Relaxed structures: Fm-3m Al(111) on P-3m1 ZrSe2(0001)

13 cells of Al(111) on 7 of ZrSe2(0001), with [4-1-3] along [5-4-10]; the film is strained by −1.0% and −1.0% in the plane and +0.9% along its normal. The learned potential PET-MAD placed the film on the substrate, for up to three pairs of terminations. DFT then relaxed up to 6 Å on each side of the interface, with the rest of the substrate held and the rest of the film rigid, and the same atoms of each slab alone.

The interface (Al78Se56Zr28), relaxed in r2SCAN+rVV10:
162
Lattice="-1.898 9.862 0 -7.5918 -6.5747 0 0 0 50.4" pbc="T T F"
Se -7.59 -2.192 7.228
Se -3.795 -2.192 7.228
Se -5.692 1.095 7.228
Se -1.897 1.095 7.228
Se -7.59 4.383 7.228
Se -3.795 4.383 7.228
Se -1.897 7.67 7.228
Zr -5.699 -3.296 8.79
Zr -7.597 -0.009 8.79
Zr -3.801 -0.009 8.79
Zr -5.699 3.279 8.79
Zr -1.903 3.279 8.79
Zr -3.801 6.566 8.79
Zr -1.903 9.853 8.79
Se -7.593 -4.382 10.348
Se -5.695 -1.094 10.348
Se -1.899 -1.095 10.348
Se -7.593 2.193 10.348
Se -3.797 2.193 10.348
Se -5.695 5.48 10.348
Se -1.899 5.48 10.348
Se -7.592 -2.192 13.366
Se -3.796 -2.192 13.366
Se -5.694 1.096 13.366
Se -1.898 1.096 13.366
Se -7.592 4.383 13.366
Se -3.796 4.383 13.366
Se -1.898 7.67 13.366
Zr -5.694 -3.287 14.934
Zr -7.592 0 14.934
Zr -3.796 0 14.934
Zr 0 0 14.934
Zr -5.694 3.287 14.934
Zr -1.898 3.287 14.934
Zr -3.796 6.575 14.934
Se -7.592 -4.383 16.502
Se -5.694 -1.096 16.502
Se -1.898 -1.096 16.502
Se -7.592 2.192 16.502
Se -3.796 2.192 16.502
Se -5.694 5.479 16.502
Se -1.898 5.479 16.502
Se -7.592 -2.192 19.559
Se -3.796 -2.192 19.559
Se -5.694 1.096 19.559
Se -1.898 1.096 19.559
Se -7.592 4.383 19.559
Se -3.796 4.383 19.559
Se -1.898 7.67 19.559
Zr -5.694 -3.287 21.126
Zr -7.592 0 21.126
Zr -3.796 0 21.126
Zr 0 0 21.126
Zr -5.694 3.287 21.126
Zr -1.898 3.287 21.126
Zr -3.796 6.575 21.126
Se -7.592 -4.383 22.694
Se -5.694 -1.096 22.694
Se -1.898 -1.096 22.694
Se -7.592 2.192 22.694
Se -3.796 2.192 22.694
Se -5.694 5.479 22.694
Se -1.898 5.479 22.694
Se -7.574 -2.214 25.639
Se -3.812 4.37 25.639
Se -1.895 7.679 25.639
Se -3.817 -2.17 25.675
Se -5.655 1.09 25.672
Se -1.912 1.054 25.673
Se -7.591 4.375 25.68
Zr -5.696 -3.305 27.226
Zr -7.578 -0.008 27.152
Zr -5.695 3.277 27.224
Zr -1.903 3.262 27.151
Zr -3.807 6.572 27.157
Zr -1.895 9.846 27.222
Zr -3.795 -0.015 27.275
Se -7.619 -4.374 28.831
Se -5.738 -1.119 28.84
Se -1.859 -1.149 28.84
Se -7.591 2.136 28.829
Se -3.771 2.223 28.84
Se -5.65 5.474 28.834
Se -1.889 5.463 28.767
Al -1.883 5.447 31.409
Al -6.68 -1.372 31.528
Al -7.87 1.178 31.549
Al -0.699 2.903 31.527
Al -3.499 3.148 31.527
Al -4.68 5.687 31.544
Al -3.066 7.993 31.544
Al -7.142 -6.182 31.749
Al -5.537 -3.915 31.742
Al -3.925 -1.633 31.72
Al -2.326 0.649 31.718
Al -5.104 0.899 31.721
Al -6.272 3.425 31.748
Al -8.06 -0.451 33.933
Al -2.062 3.867 33.938
Al -4.096 -3.223 34.028
Al -6.895 -2.959 33.99
Al -2.492 -0.953 34.016
Al -5.286 -0.701 34.002
Al -0.898 1.342 34.014
Al -3.668 1.601 34.001
Al -6.459 1.829 34.006
Al -9.226 2.063 33.993
Al -4.82 4.127 33.998
Al -7.614 4.369 34.049
Al -3.227 6.38 33.953
Al -7.041 -4.568 36.3
Al -5.435 -2.292 36.3
Al -8.209 -2.04 36.3
Al -1.056 -0.269 36.3
Al -3.829 -0.017 36.3
Al -6.603 0.236 36.3
Al -2.223 2.259 36.3
Al -4.997 2.512 36.3
Al -7.771 2.765 36.3
Al -3.391 4.788 36.3
Al -6.165 5.041 36.3
Al -1.786 7.064 36.3
Al -4.559 7.317 36.3
Al -7.187 -6.17 38.618
Al -5.581 -3.894 38.618
Al -3.975 -1.618 38.618
Al -6.749 -1.365 38.618
Al -2.369 0.658 38.618
Al -5.143 0.911 38.618
Al -7.917 1.163 38.618
Al -0.763 2.933 38.618
Al -3.537 3.186 38.618
Al -6.311 3.439 38.618
Al -1.932 5.462 38.618
Al -4.705 5.715 38.618
Al -3.099 7.991 38.618
Al -4.117 -3.22 40.929
Al -6.891 -2.967 40.929
Al -2.511 -0.944 40.929
Al -5.285 -0.692 40.929
Al -8.059 -0.439 40.929
Al -0.905 1.331 40.929
Al -3.679 1.584 40.929
Al -6.453 1.837 40.929
Al -9.227 2.09 40.929
Al -2.073 3.86 40.929
Al -4.847 4.113 40.929
Al -7.621 4.366 40.929
Al -3.241 6.389 40.929
Al -7.035 -4.575 43.261
Al -5.429 -2.299 43.261
Al -8.203 -2.046 43.261
Al -1.049 -0.276 43.261
Al -3.823 -0.023 43.261
Al -6.597 0.23 43.261
Al -2.217 2.253 43.261
Al -4.991 2.505 43.261
Al -7.765 2.758 43.261
Al -3.385 4.781 43.261
Al -6.159 5.034 43.261
Al -1.779 7.057 43.261
Al -4.553 7.31 43.261

The strained slab of Fm-3m Al(111) alone (Al78), relaxed in r2SCAN+rVV10:
78
Lattice="-1.898 9.862 0 -7.5918 -6.5747 0 0 0 25.6" pbc="T T F"
Al -7.136 -6.181 7.018
Al -5.53 -3.905 7.018
Al -3.924 -1.629 7.018
Al -6.698 -1.376 7.018
Al -2.318 0.647 7.018
Al -5.092 0.9 7.018
Al -7.866 1.153 7.018
Al -0.712 2.923 7.018
Al -3.486 3.176 7.018
Al -6.26 3.429 7.018
Al -1.88 5.452 7.018
Al -4.654 5.704 7.018
Al -3.048 7.98 7.018
Al -4.088 -3.225 9.355
Al -6.862 -2.973 9.355
Al -2.482 -0.95 9.355
Al -5.255 -0.697 9.355
Al -8.029 -0.444 9.355
Al -0.876 1.326 9.355
Al -3.65 1.579 9.355
Al -6.423 1.832 9.355
Al -9.197 2.085 9.355
Al -2.044 3.855 9.355
Al -4.817 4.108 9.355
Al -7.591 4.361 9.355
Al -3.212 6.384 9.355
Al -7.012 -4.576 11.641
Al -5.406 -2.3 11.641
Al -8.18 -2.047 11.641
Al -1.026 -0.277 11.641
Al -3.8 -0.024 11.641
Al -6.574 0.229 11.641
Al -2.194 2.252 11.641
Al -4.968 2.505 11.641
Al -7.742 2.757 11.641
Al -3.362 4.78 11.641
Al -6.136 5.033 11.641
Al -1.756 7.056 11.641
Al -4.53 7.309 11.641
Al -7.158 -6.177 13.959
Al -5.552 -3.901 13.959
Al -3.946 -1.626 13.959
Al -6.72 -1.373 13.959
Al -2.34 0.65 13.959
Al -5.114 0.903 13.959
Al -7.888 1.156 13.959
Al -0.734 2.926 13.959
Al -3.508 3.179 13.959
Al -6.282 3.432 13.959
Al -1.902 5.455 13.959
Al -4.676 5.708 13.959
Al -3.07 7.984 13.959
Al -4.088 -3.228 16.27
Al -6.862 -2.975 16.27
Al -2.482 -0.952 16.27
Al -5.256 -0.699 16.27
Al -8.03 -0.446 16.27
Al -0.876 1.324 16.27
Al -3.65 1.577 16.27
Al -6.424 1.83 16.27
Al -9.198 2.083 16.27
Al -2.044 3.853 16.27
Al -4.818 4.106 16.27
Al -7.592 4.358 16.27
Al -3.212 6.381 16.27
Al -7.006 -4.583 18.601
Al -5.4 -2.307 18.601
Al -8.174 -2.054 18.601
Al -1.02 -0.284 18.601
Al -3.794 -0.031 18.601
Al -6.568 0.222 18.601
Al -2.188 2.245 18.601
Al -4.962 2.498 18.601
Al -7.736 2.751 18.601
Al -3.356 4.774 18.601
Al -6.13 5.027 18.601
Al -1.75 7.05 18.601
Al -4.524 7.302 18.601
